Relaxed surfaces of TaCu3Se4 (I-42m)

Miller indices refer to the conventional cell with roughly a = 5.6 Å, c = 11.3 Å. A slab's termination, or an adsorbate's site, needn't be the most stable one. Unless it was free, the lattice is the bulk crystal's, which may come from another functional.

A (101) slab (18 Cu, 24 Se and 6 Ta atoms), relaxed in r2SCAN+rVV10:
48
Lattice="5.5781 0 0 0 12.3661 0 0 0 29.835" pbc="T T F"
Se 4.126 3.01 8.139
Se 1.347 9.054 8.132
Se 4.218 11.544 8.953
Se 1.502 5.463 9.255
Cu 4.766 1.351 9.775
Cu 2.826 9.734 9.835
Cu 5.575 3.739 9.889
Ta 0.029 9.758 9.928
Ta 2.783 3.585 10.035
Se 1.48 1.569 10.54
Se 4.242 7.809 10.452
Cu 3.081 12.068 11.011
Cu 0.159 5.958 11.174
Se 1.409 10.493 11.851
Se 4.131 4.335 11.971
Cu 5.536 2.396 12.217
Cu 2.904 8.622 12.253
Se 4.209 0.491 13.004
Se 1.433 6.793 13.029
Cu 0.05 11.109 13.784
Cu 2.688 4.964 13.872
Se 1.39 2.975 14.196
Se 4.24 9.198 14.221
Ta 2.828 1.144 14.898
Ta 0.039 7.341 14.937
Se 4.179 5.51 15.639
Se 1.451 11.653 15.614
Cu 5.477 3.521 15.963
Cu 2.839 9.741 16.051
Se 4.222 1.692 16.806
Se 1.42 7.993 16.831
Cu 2.747 6.089 17.618
Cu 0.115 12.229 17.582
Se 1.342 4.149 17.864
Se 4.198 10.357 17.984
Cu 2.948 2.527 18.661
Cu 0.292 8.783 18.824
Se 4.269 6.916 19.295
Se 1.453 0.676 19.383
Ta 5.572 4.899 19.8
Cu 2.786 4.746 19.946
Ta 2.818 11.093 19.907
Cu 0.037 11.117 20
Cu 1.977 7.134 20.06
Se 4.291 3.022 20.58
Se 1.429 9.307 20.882
Se 1.337 5.475 21.696
Se 4.136 11.797 21.703

A (101) slab (9 Cu, 12 Se and 3 Ta atoms), relaxed in r2SCAN+rVV10 with the first 10 atoms held:
24
Lattice="5.5781 0 0 -2.789 6.1831 0 0 0 29.2277" pbc="T T F"
Se -1.388 4.284 11.821
Cu 0 2.409 12.428
Se 4.19 0.534 13.036
Cu 2.789 4.871 13.673
Se 1.388 3.032 14.298
Ta 2.789 1.151 14.918
Se -1.401 5.453 15.537
Cu 0 3.613 16.162
Se 4.19 1.768 16.799
Cu 2.789 6.076 17.407
Se 4.155 2.809 8.104
Se 1.465 5.315 8.98
Cu 4.781 1.278 9.885
Cu 0.019 3.627 9.853
Ta 2.805 3.5 9.954
Se 1.483 1.565 10.631
Cu 0.325 5.886 11.071
Se 1.461 4.147 17.958
Cu 2.973 2.447 18.815
Se 1.425 0.626 19.195
Ta -0.035 4.833 19.813
Cu 4.849 0.911 20.156
Se 4.162 3.092 20.746
Se 1.297 5.449 21.628
